Relaxed structures from a DFT study of these cases:
- a 2-atom Cu cluster on Ge(100)-(2×1), with one H on each dimer atom
- a single Cu adatom on Ge(100)-(2×1), with one H on each dimer atom
- a 3-atom Cu cluster on Ge(100)-(2×1), with one H on each dimer atom
- a 4-atom Cu cluster on Ge(100)-(2×1), with one H on each dimer atom
- a 5-atom Cu cluster on Ge(100)-(2×1), with one H on each dimer atom
- a 6-atom Cu cluster on Ge(100)-(2×1), with one H on each dimer atom

They can include metastable forms and reference structures, such as a clean host or a free molecule. Learned potentials proposed many of the starting structures, and made any amorphous part.

A slab (Cu5Ge56H24), relaxed in rev-vdW-DF2 with the first 32 atoms held:
85
Lattice="11.3135 0 0 0 11.3135 0 0 0 29.2" pbc="T T F"
H 3.676 0.85 2.007
H 9.33 0.848 2
H 4.807 1.982 2.007
H 10.466 1.984 2
H 0.845 3.676 2
H 6.504 3.679 2.007
H 1.981 4.812 2
H 7.635 4.81 2.007
H 3.673 6.505 2
H 9.332 6.507 2.007
H 4.81 7.641 2
H 10.464 7.638 2.007
H 0.847 9.335 2.007
H 6.502 9.333 2
H 1.979 10.467 2.007
H 7.638 10.469 2
Ge 2.827 0.002 2.937
Ge 8.484 0.002 2.937
Ge -0.001 2.83 2.937
Ge 5.656 2.83 2.937
Ge 2.827 5.659 2.937
Ge 8.484 5.659 2.937
Ge -0.001 8.487 2.937
Ge 5.656 8.487 2.937
Ge 1.413 1.416 4.352
Ge 7.07 1.416 4.352
Ge 4.241 4.244 4.352
Ge 9.898 4.244 4.352
Ge 1.413 7.073 4.352
Ge 7.07 7.073 4.352
Ge 4.241 9.901 4.352
Ge 9.898 9.901 4.352
Ge 11.3 0.024 5.795
Ge 2.815 2.844 5.785
Ge 8.51 2.82 5.795
Ge 0.001 5.652 5.786
Ge 5.644 5.662 5.793
Ge 2.835 8.472 5.791
Ge 8.459 8.51 5.808
Ge 5.677 11.292 5.798
Ge 4.232 1.404 7.177
Ge 7.089 4.253 7.195
Ge 9.879 7.061 7.198
Ge 1.415 9.905 7.187
Ge 9.928 1.449 7.307
Ge 1.387 4.229 7.259
Ge 4.259 7.086 7.282
Ge 7.068 9.908 7.336
Ge 2.812 0.02 8.608
Ge 5.71 2.771 8.568
Ge 11.274 8.51 8.586
Ge 2.805 5.645 8.672
Ge 8.469 5.672 8.657
Ge 8.524 0.046 8.762
Ge 0.018 2.889 8.838
Ge 5.626 8.473 8.794
Ge 4.156 9.93 10.142
Ge 9.971 9.922 10.148
Ge 7.09 1.484 10.176
Ge 4.412 4.095 10.205
Ge 7.07 7.038 10.202
Ge 1.529 1.377 10.278
Ge 9.783 4.383 10.348
Ge 1.271 7.234 10.272
Cu 2.489 5.285 10.975
Cu 0.629 3.596 11.226
Ge 5.379 0.281 11.449
Ge 3.613 2.05 11.457
Ge 10.543 6.452 11.541
Ge 8.783 8.242 11.482
Ge 2.287 9.084 11.524
Ge 0.494 10.854 11.521
Ge 7.949 3.34 11.591
Ge 6.152 5.17 11.586
Cu 2.475 3.695 12.817
Cu 1.121 5.616 12.867
H 8.327 8.724 12.892
H 5.807 11.148 12.877
H 8.364 2.859 13.016
H 5.377 5.659 12.986
Cu 3.641 5.841 13.024
H 2.717 8.626 12.956
H 0.034 11.254 12.954
H 3.361 2.385 13.144
H 10.984 6.286 13.207

A slab (Cu6Ge56H24), relaxed in r2SCAN+rVV10 with the first 32 atoms held:
86
Lattice="11.3135 0 0 0 11.3135 0 0 0 29.2" pbc="T T F"
H 3.676 0.85 2.007
H 9.33 0.848 2
H 4.807 1.982 2.007
H 10.466 1.984 2
H 0.845 3.676 2
H 6.504 3.679 2.007
H 1.981 4.812 2
H 7.635 4.81 2.007
H 3.673 6.505 2
H 9.332 6.507 2.007
H 4.81 7.641 2
H 10.464 7.638 2.007
H 0.847 9.335 2.007
H 6.502 9.333 2
H 1.979 10.467 2.007
H 7.638 10.469 2
Ge 2.827 0.002 2.937
Ge 8.484 0.002 2.937
Ge -0.001 2.83 2.937
Ge 5.656 2.83 2.937
Ge 2.827 5.659 2.937
Ge 8.484 5.659 2.937
Ge -0.001 8.487 2.937
Ge 5.656 8.487 2.937
Ge 1.413 1.416 4.352
Ge 7.07 1.416 4.352
Ge 4.241 4.244 4.352
Ge 9.898 4.244 4.352
Ge 1.413 7.073 4.352
Ge 7.07 7.073 4.352
Ge 4.241 9.901 4.352
Ge 9.898 9.901 4.352
Ge 2.816 2.849 5.745
Ge 11.307 0.006 5.759
Ge 8.497 2.817 5.769
Ge 0.023 5.636 5.754
Ge 5.636 5.669 5.751
Ge 2.841 8.471 5.773
Ge 8.468 8.508 5.753
Ge 5.664 11.305 5.781
Ge 4.232 1.45 7.125
Ge 7.045 4.237 7.114
Ge 9.913 7.08 7.082
Ge 1.415 9.905 7.134
Ge 9.874 1.371 7.228
Ge 1.433 4.238 7.22
Ge 4.24 7.048 7.231
Ge 7.069 9.887 7.245
Ge 8.454 5.704 8.429
Ge 2.799 0.056 8.503
Ge 5.632 2.855 8.544
Ge 11.307 8.469 8.492
Ge 0.006 2.804 8.64
Ge 2.825 5.63 8.713
Ge 5.64 8.465 8.682
Ge 8.489 11.294 8.714
Ge 9.773 4.304 9.94
Ge 4.207 10.007 9.93
Ge 6.991 1.443 10.006
Ge 7.167 7.045 10.022
Ge 1.423 7.156 10.036
Ge 9.944 9.79 10.03
Ge 1.484 1.355 10.195
Ge 4.228 4.188 10.186
Cu 0.748 3.645 10.819
Ge 6.337 5.077 11.224
Ge 5.215 0.427 11.303
Ge 8.027 3.253 11.259
Ge 10.833 6.068 11.28
Ge 9.027 7.939 11.306
Ge 2.518 8.984 11.327
Ge 0.578 10.633 11.26
Ge 3.426 2.222 11.428
Cu 2.026 5.19 12.025
Cu 4.334 5.704 12.353
H 4.23 7.313 12.591
H 8.434 2.957 12.711
H 8.6 8.37 12.727
H 5.672 11.228 12.682
H 5.961 5.428 12.79
H 3.103 2.569 12.893
H 10.595 5.686 12.916
H 0.213 10.592 12.876
Cu 2.717 7.352 12.995
Cu 0.972 9.002 13.169
Cu 0.536 6.641 13.373

A slab (Cu6Ge56H24), relaxed in r2SCAN+rVV10 with the first 32 atoms held:
86
Lattice="11.3135 0 0 0 11.3135 0 0 0 29.2" pbc="T T F"
H 3.676 0.85 2.007
H 9.33 0.848 2
H 4.807 1.982 2.007
H 10.466 1.984 2
H 0.845 3.676 2
H 6.504 3.679 2.007
H 1.981 4.812 2
H 7.635 4.81 2.007
H 3.673 6.505 2
H 9.332 6.507 2.007
H 4.81 7.641 2
H 10.464 7.638 2.007
H 0.847 9.335 2.007
H 6.502 9.333 2
H 1.979 10.467 2.007
H 7.638 10.469 2
Ge 2.827 0.002 2.937
Ge 8.484 0.002 2.937
Ge -0.001 2.83 2.937
Ge 5.656 2.83 2.937
Ge 2.827 5.659 2.937
Ge 8.484 5.659 2.937
Ge -0.001 8.487 2.937
Ge 5.656 8.487 2.937
Ge 1.413 1.416 4.352
Ge 7.07 1.416 4.352
Ge 4.241 4.244 4.352
Ge 9.898 4.244 4.352
Ge 1.413 7.073 4.352
Ge 7.07 7.073 4.352
Ge 4.241 9.901 4.352
Ge 9.898 9.901 4.352
Ge 2.82 2.838 5.742
Ge 0.007 5.652 5.742
Ge 11.302 0.022 5.764
Ge 8.504 2.82 5.764
Ge 5.641 5.665 5.758
Ge 2.833 8.473 5.758
Ge 8.461 8.507 5.77
Ge 5.675 11.292 5.77
Ge 4.237 1.416 7.119
Ge 7.077 4.25 7.129
Ge 9.898 7.068 7.12
Ge 1.417 9.908 7.129
Ge 9.913 1.431 7.237
Ge 1.407 4.239 7.16
Ge 4.227 7.059 7.206
Ge 7.054 9.886 7.263
Ge 2.835 0.007 8.518
Ge 5.685 2.796 8.498
Ge 8.488 5.668 8.519
Ge 11.277 8.517 8.499
Ge 2.795 5.627 8.593
Ge 8.504 0.022 8.657
Ge 0.041 2.874 8.675
Ge 5.604 8.436 8.689
Ge 7.069 1.463 10.019
Ge 7.093 7.013 10.037
Ge 4.18 9.925 10.035
Ge 9.943 9.901 10.02
Ge 1.558 1.335 10.163
Ge 4.376 4.066 10.17
Ge 9.815 4.391 10.165
Ge 1.233 7.209 10.173
Cu 2.432 5.264 10.897
Cu 0.627 3.461 10.986
Ge 5.392 0.272 11.321
Ge 6.325 5.066 11.34
Ge 8.752 8.225 11.323
Ge 2.233 9.16 11.34
Ge 3.636 1.984 11.366
Ge 8.029 3.277 11.364
Ge 10.465 6.469 11.369
Ge 0.444 10.862 11.364
Cu 4.202 5.364 12.526
Cu 2.53 7.038 12.523
Cu 2.419 3.62 12.625
Cu 0.79 5.253 12.627
H 8.286 8.68 12.716
H 5.846 11.119 12.714
H 8.398 2.87 12.8
H 0.038 11.233 12.8
H 5.827 5.449 12.886
H 2.617 8.663 12.887
H 3.367 2.374 13.01
H 10.855 6.198 13.012

A slab (Cu6Ge56H24), relaxed in r2SCAN+rVV10 with the first 32 atoms held:
86
Lattice="11.3135 0 0 0 11.3135 0 0 0 29.2" pbc="T T F"
H 3.676 0.85 2.007
H 9.33 0.848 2
H 4.807 1.982 2.007
H 10.466 1.984 2
H 0.845 3.676 2
H 6.504 3.679 2.007
H 1.981 4.812 2
H 7.635 4.81 2.007
H 3.673 6.505 2
H 9.332 6.507 2.007
H 4.81 7.641 2
H 10.464 7.638 2.007
H 0.847 9.335 2.007
H 6.502 9.333 2
H 1.979 10.467 2.007
H 7.638 10.469 2
Ge 2.827 0.002 2.937
Ge 8.484 0.002 2.937
Ge -0.001 2.83 2.937
Ge 5.656 2.83 2.937
Ge 2.827 5.659 2.937
Ge 8.484 5.659 2.937
Ge -0.001 8.487 2.937
Ge 5.656 8.487 2.937
Ge 1.413 1.416 4.352
Ge 7.07 1.416 4.352
Ge 4.241 4.244 4.352
Ge 9.898 4.244 4.352
Ge 1.413 7.073 4.352
Ge 7.07 7.073 4.352
Ge 4.241 9.901 4.352
Ge 9.898 9.901 4.352
Ge 11.3 0.019 5.754
Ge 8.51 2.804 5.757
Ge 2.8 2.855 5.754
Ge 0.024 5.64 5.764
Ge 5.63 5.686 5.754
Ge 2.846 8.462 5.764
Ge 8.467 8.499 5.754
Ge 5.681 11.289 5.757
Ge 4.234 1.413 7.07
Ge 7.073 4.251 7.07
Ge 9.899 7.074 7.098
Ge 1.412 9.9 7.099
Ge 9.921 1.417 7.242
Ge 7.069 9.878 7.242
Ge 1.421 4.253 7.262
Ge 4.233 7.064 7.262
Ge 5.588 2.897 8.415
Ge 8.493 5.637 8.449
Ge 2.848 11.306 8.449
Ge 11.291 8.508 8.476
Ge 8.459 0.027 8.66
Ge 0.011 2.839 8.716
Ge 2.829 5.656 8.747
Ge 5.647 8.475 8.716
Ge 6.94 1.544 9.87
Ge 1.56 1.376 9.992
Ge 9.786 4.281 10.017
Ge 7.109 6.925 9.992
Ge 1.317 7.169 10.019
Ge 9.918 9.881 10.046
Ge 4.204 10.013 10.018
Ge 4.327 4.158 10.071
Ge 8.988 7.901 11.205
Ge 0.584 10.811 11.205
Ge 3.445 2.236 11.315
Ge 6.25 5.041 11.315
Ge 10.788 6.147 11.27
Ge 2.338 9.011 11.27
Ge 5.219 0.427 11.442
Ge 8.058 3.267 11.44
Cu 7.684 0.804 11.959
Cu 9.952 0.237 12.53
Cu 8.253 9.85 12.527
H 2.977 2.655 12.722
H 5.831 5.509 12.722
H 11.122 5.826 12.737
H 2.659 8.677 12.737
H 8.499 8.242 12.767
H 0.246 11.3 12.768
Cu 8.817 2.333 13.451
Cu 6.156 10.985 13.452
Cu 8.244 0.245 14.321
H 8.985 1.595 14.896
H 6.892 10.825 14.899

A slab (Cu6Ge56H24), relaxed in PBEsol with the first 32 atoms held:
86
Lattice="11.3135 0 0 0 11.3135 0 0 0 29.2" pbc="T T F"
H 3.676 0.85 2.007
H 9.33 0.848 2
H 4.807 1.982 2.007
H 10.466 1.984 2
H 0.845 3.676 2
H 6.504 3.679 2.007
H 1.981 4.812 2
H 7.635 4.81 2.007
H 3.673 6.505 2
H 9.332 6.507 2.007
H 4.81 7.641 2
H 10.464 7.638 2.007
H 0.847 9.335 2.007
H 6.502 9.333 2
H 1.979 10.467 2.007
H 7.638 10.469 2
Ge 2.827 0.002 2.937
Ge 8.484 0.002 2.937
Ge -0.001 2.83 2.937
Ge 5.656 2.83 2.937
Ge 2.827 5.659 2.937
Ge 8.484 5.659 2.937
Ge -0.001 8.487 2.937
Ge 5.656 8.487 2.937
Ge 1.413 1.416 4.352
Ge 7.07 1.416 4.352
Ge 4.241 4.244 4.352
Ge 9.898 4.244 4.352
Ge 1.413 7.073 4.352
Ge 7.07 7.073 4.352
Ge 4.241 9.901 4.352
Ge 9.898 9.901 4.352
Ge 2.821 2.837 5.749
Ge 0.006 5.652 5.748
Ge 11.304 0.022 5.771
Ge 8.504 2.821 5.772
Ge 5.642 5.665 5.767
Ge 2.834 8.473 5.768
Ge 8.458 8.51 5.778
Ge 5.678 11.289 5.777
Ge 4.24 1.415 7.133
Ge 7.084 4.255 7.147
Ge 9.897 7.071 7.134
Ge 1.424 9.915 7.147
Ge 9.914 1.431 7.249
Ge 1.401 4.233 7.173
Ge 4.232 7.062 7.228
Ge 7.058 9.889 7.282
Ge 5.697 2.791 8.519
Ge 11.274 8.528 8.519
Ge 2.84 0.014 8.556
Ge 2.792 5.623 8.614
Ge 8.496 5.671 8.556
Ge 8.509 0.027 8.684
Ge 0.038 2.87 8.701
Ge 5.612 8.443 8.716
Ge 7.085 1.477 10.057
Ge 7.105 7.028 10.076
Ge 4.197 9.936 10.076
Ge 9.959 9.916 10.057
Ge 1.567 1.349 10.21
Ge 4.378 4.076 10.178
Ge 9.83 4.398 10.21
Ge 1.245 7.209 10.179
Cu 2.422 5.253 10.919
Cu 0.629 3.462 10.997
Ge 5.417 0.282 11.367
Ge 3.657 1.996 11.408
Ge 8.03 3.294 11.413
Ge 6.32 5.077 11.37
Ge 10.479 6.487 11.408
Ge 8.765 8.247 11.367
Ge 2.246 9.153 11.369
Ge 0.462 10.863 11.412
Cu 4.194 5.343 12.541
Cu 2.511 7.027 12.539
Cu 2.414 3.609 12.648
Cu 0.78 5.246 12.648
H 8.312 8.697 12.778
H 5.867 11.143 12.778
H 8.383 2.887 12.866
H 5.789 5.447 12.941
H 2.615 8.623 12.941
H 0.055 11.215 12.865
H 3.392 2.412 13.077
H 10.893 6.222 13.077

A slab (Cu6Ge56H24), relaxed in rev-vdW-DF2 with the first 32 atoms held:
86
Lattice="11.3135 0 0 0 11.3135 0 0 0 29.2" pbc="T T F"
H 3.676 0.85 2.007
H 9.33 0.848 2
H 4.807 1.982 2.007
H 10.466 1.984 2
H 0.845 3.676 2
H 6.504 3.679 2.007
H 1.981 4.812 2
H 7.635 4.81 2.007
H 3.673 6.505 2
H 9.332 6.507 2.007
H 4.81 7.641 2
H 10.464 7.638 2.007
H 0.847 9.335 2.007
H 6.502 9.333 2
H 1.979 10.467 2.007
H 7.638 10.469 2
Ge 2.827 0.002 2.937
Ge 8.484 0.002 2.937
Ge -0.001 2.83 2.937
Ge 5.656 2.83 2.937
Ge 2.827 5.659 2.937
Ge 8.484 5.659 2.937
Ge -0.001 8.487 2.937
Ge 5.656 8.487 2.937
Ge 1.413 1.416 4.352
Ge 7.07 1.416 4.352
Ge 4.241 4.244 4.352
Ge 9.898 4.244 4.352
Ge 1.413 7.073 4.352
Ge 7.07 7.073 4.352
Ge 4.241 9.901 4.352
Ge 9.898 9.901 4.352
Ge 11.306 0.021 5.798
Ge 2.818 2.842 5.786
Ge 8.504 2.824 5.798
Ge 0.011 5.649 5.786
Ge 5.638 5.665 5.799
Ge 2.834 8.469 5.8
Ge 8.459 8.508 5.805
Ge 5.676 11.29 5.804
Ge 4.242 1.416 7.192
Ge 7.084 4.257 7.205
Ge 9.899 7.073 7.192
Ge 1.425 9.915 7.205
Ge 9.923 1.44 7.293
Ge 1.406 4.237 7.255
Ge 4.218 7.049 7.294
Ge 7.051 9.882 7.329
Ge 2.848 0.009 8.639
Ge 5.703 2.788 8.607
Ge 8.491 5.679 8.64
Ge 11.27 8.534 8.608
Ge 8.51 0.028 8.73
Ge 0.041 2.872 8.795
Ge 2.789 5.62 8.755
Ge 5.601 8.432 8.788
Ge 7.106 1.46 10.155
Ge 7.085 7.026 10.19
Ge 4.195 9.917 10.188
Ge 9.942 9.937 10.156
Ge 1.579 1.364 10.307
Ge 4.399 4.067 10.318
Ge 9.846 4.41 10.308
Ge 1.236 7.229 10.318
Cu 2.457 5.288 11.13
Cu 0.643 3.474 11.181
Ge 5.45 0.249 11.495
Ge 8.078 3.259 11.544
Ge 6.346 5.057 11.526
Ge 8.732 8.281 11.496
Ge 2.226 9.178 11.525
Ge 0.427 10.909 11.544
Ge 3.673 1.983 11.561
Ge 10.466 6.503 11.562
Cu 4.228 5.378 12.8
Cu 2.546 7.061 12.798
Cu 2.424 3.608 12.875
Cu 0.779 5.255 12.876
H 8.26 8.751 12.904
H 5.92 11.092 12.903
H 8.455 2.827 12.992
H 11.31 11.286 12.992
H 5.863 5.429 13.11
H 2.6 8.695 13.11
H 3.399 2.364 13.237
H 10.847 6.229 13.237
